Relaxed crystal structures

Sr3PaO6 (R-3), relaxed in r2SCAN:
{"group": "R-3", "cell": {"a": 10.14, "c": 12.082}, "sites": [["Sr", "18f", 0.0361, 0.2671, 0.213], ["Pa", "3a", 0, 0, 0], ["Pa", "3b", 0, 0, 0.5], ["O", "18f", 0.025, 0.174, 0.8867], ["O", "18f", 0.0282, 0.1963, 0.4096]]}

Sr3PaO6 (P21/c), relaxed in r2SCAN:
{"group": "P2_1/n", "cell": {"a": 6.072, "b": 6.267, "c": 8.713, "beta": 91.19}, "sites": [["Pa", "2a", 0, 0, 0], ["Sr", "2d", 0, 0, 0.5], ["Sr", "4e", 0.5178, 0.9508, 0.2404], ["O", "4e", 0.1235, 0.0679, 0.2289], ["O", "4e", 0.7127, 0.1797, 0.0514], ["O", "4e", 0.1818, 0.2728, 0.9172]]}

LuPa2O6 (Immm), relaxed in r2SCAN:
{"group": "Immm", "cell": {"a": 3.833, "b": 5.374, "c": 11.346}, "sites": [["Lu", "2a", 0, 0, 0], ["Pa", "4i", 0, 0, 0.3359], ["O", "4h", 0, 0.2476, 0.5], ["O", "8l", 0, 0.2512, 0.1682]]}
